Relaxed structures from a DFT study of gaseous WF3(NH2); name: amidotrifluorotungsten

They can include metastable forms and fragments. An ion may have rearranged or come apart. Learned potentials proposed many of the starting structures.

The neutral form of WF3(NH2) (3 F, 2 H, 1 N and 1 W atoms, singlet), relaxed in ωB97X-D3(BJ):
7
pbc="F F F"
W 0.537 -0.014 -0.52
F 1.229 -1.473 0.357
F 1.866 -0.058 -1.829
F -0.27 1.455 -1.27
N -0.845 0.024 0.822
H -1.6 0.696 0.85
H -0.917 -0.631 1.59

The cation of WF3(NH2) (3 F, 2 H, 1 N and 1 W atoms, charge +1, doublet), relaxed in ωB97X-D3(BJ):
7
pbc="F F F"
W 0.409 -0.254 -0.617
F 1.226 -1.777 -0.076
F 1.607 1.111 -0.675
F -0.715 -0.153 -2.032
N -0.632 0.25 0.835
H -0.473 1.105 1.368
H -1.422 -0.282 1.198

The anion of WF3(NH2) (3 F, 2 H, 1 N and 1 W atoms, charge -1, doublet), relaxed in ωB97X-D3(BJ):
7
pbc="F F F"
W 0.501 -0.043 -0.565
F 1.141 -1.704 0.211
F 2.077 0.161 -1.653
F -0.358 1.506 -1.361
N -0.871 0.004 0.838
H -1.568 0.73 0.927
H -0.923 -0.654 1.603
